Relaxed point defects in LiMgP (F-43m)

Each is one defect in a periodic cell, named by the atoms that it adds and removes. Nearby atoms may have rearranged, and its site needn't be the most stable one. Unless it was free, the lattice is the bulk crystal's, which may come from another functional.

One Li vacancy (Li19Mg20P20), relaxed in r2SCAN:
59
Lattice="-2.9942 5.9884 8.9826 8.9826 5.9884 2.9942 2.9942 5.9884 -8.9826" pbc="T T T"
P 4.542 7.54 -7.438
Mg 2.997 5.983 -6.119
Mg 6.027 9.01 -5.972
P 10.433 10.425 -4.441
Li 2.984 5.971 -3.035
Mg 3.01 8.955 -3.033
Li 5.988 8.983 -2.994
Mg 8.966 8.955 -2.956
Li 8.98 11.951 -3
P 1.487 4.48 -1.492
P 4.488 7.472 -1.516
P 1.544 10.425 -1.548
P 7.467 10.493 -1.494
P 10.487 13.449 -1.529
Mg 0 2.881 0
Li 3 3 0.024
Li 0 5.988 0
Mg 2.991 5.985 -0.005
Li 5.994 6.014 -0.002
Li 2.983 8.981 -0.027
Mg 5.95 9.01 -0.016
Li 8.956 8.984 0.011
Mg 0 9.096 0
Mg 2.863 11.982 -0.003
Li 5.948 11.994 0.01
Mg 8.978 11.98 0.003
Li 9.006 14.965 -0.006
P 4.524 4.516 1.505
P 1.492 7.497 1.487
P 7.435 7.54 1.45
P 4.459 10.504 1.489
P 7.491 13.486 1.507
Li 0.027 2.995 2.983
Mg 0.005 5.992 2.991
Li 3.035 6.006 2.984
Mg 6.119 5.993 2.997
Li -0.024 8.976 3
Mg 2.989 8.987 2.987
Li 5.983 8.989 2.97
Li 2.988 12.002 2.997
Mg 5.992 11.973 2.999
Li 6 14.97 3.021
P 1.516 4.505 4.488
P -1.505 7.461 4.524
P 4.507 7.485 4.48
P 1.486 10.48 4.476
P 7.496 10.468 4.486
P 4.495 13.46 4.51
Li 0.002 5.963 5.994
Mg 2.994 6.007 5.988
Mg -0.007 8.978 5.994
Li 2.994 8.983 5.988
Mg 5.996 8.978 5.983
Mg 2.994 11.958 5.988
Li 5.998 11.96 6.029
P 1.482 7.485 7.497
P 4.502 10.48 7.501
Mg 3 8.987 8.99
Mg 5.985 11.972 9.114
